Relaxed surfaces of B4SSe11W4 (P-3m1)

Miller indices refer to the conventional cell with roughly a = 6.5 Å, c = 20.3 Å. A slab's termination, or an adsorbate's site, needn't be the most stable one. Unless it was free, the lattice is the bulk crystal's, which may come from another functional.

A (0001) slab (8 B, 2 S, 22 Se and 8 W atoms), relaxed in r2SCAN+rVV10:
40
Lattice="6.5313 0 0 -3.2657 5.6563 0 0 0 31.8536" pbc="T T F"
Se 0 1.884 7.37
Se 3.266 1.885 7.369
Se -1.634 4.714 7.37
Se 1.634 4.714 7.37
W 0 0 9.049
W 3.266 0 9.046
W -1.632 2.828 9.046
W 1.632 2.828 9.046
Se 0 1.888 10.724
Se 3.266 1.885 10.721
Se -1.631 4.712 10.724
Se 1.631 4.712 10.724
Se 1.625 0.938 14.163
Se 4.907 0.938 14.163
Se 3.266 3.78 14.163
S 0 3.771 14.321
B 0 0 15.084
B -1.596 2.849 15.087
B 1.596 2.849 15.087
B 0 5.614 15.087
B 0 0 16.769
B 3.266 0.043 16.767
B 1.67 2.807 16.767
B 4.862 2.807 16.767
S 3.266 1.885 17.533
Se 0 1.876 17.69
Se -1.641 4.718 17.69
Se 1.641 4.718 17.69
Se 1.635 0.944 21.129
Se 4.897 0.944 21.129
Se 0 3.771 21.132
Se 3.266 3.769 21.129
W 0 0 22.805
W 3.266 0 22.808
W -1.633 2.828 22.808
W 1.633 2.828 22.808
Se 1.632 0.942 24.484
Se 4.899 0.942 24.484
Se 0 3.771 24.484
Se 3.266 3.772 24.484

A (0001) slab with H2O added as an adsorbate (8 B, 2 H, 1 O, 2 S, 22 Se and 8 W atoms), relaxed in r2SCAN+rVV10 with the first 28 atoms held:
43
Lattice="6.5313 0 0 -3.2657 5.6563 0 0 0 31.8536" pbc="T T F"
Se 0 1.884 6.12
Se 3.266 1.885 6.119
Se -1.634 4.714 6.12
Se 1.634 4.714 6.12
W 0 0 7.799
W 3.266 0 7.796
W -1.632 2.828 7.796
W 1.632 2.828 7.796
Se 0 1.888 9.474
Se 3.266 1.885 9.471
Se -1.631 4.712 9.474
Se 1.631 4.712 9.474
Se 1.625 0.938 12.913
Se 4.907 0.938 12.913
Se 3.266 3.78 12.913
S 0 3.771 13.071
B 0 0 13.834
B -1.596 2.849 13.837
B 1.596 2.849 13.837
B 0 5.614 13.837
B 0 0 15.519
B 3.266 0.043 15.517
B 1.67 2.807 15.517
B 4.862 2.807 15.517
S 3.266 1.885 16.283
Se 0 1.876 16.44
Se -1.641 4.718 16.44
Se 1.641 4.718 16.44
Se 1.62 0.939 19.876
Se 4.883 0.94 19.882
Se -0.015 3.767 19.881
Se 3.252 3.766 19.878
W 1.619 2.822 21.555
W 4.884 2.827 21.558
W -0.018 5.652 21.557
W 3.255 5.652 21.556
Se 1.618 0.94 23.237
Se 4.883 0.939 23.229
Se -0.013 3.767 23.235
Se 3.25 3.766 23.234
H 5.78 0.355 25.831
O 0.062 0.023 26.224
H 3.103 4.789 26.51
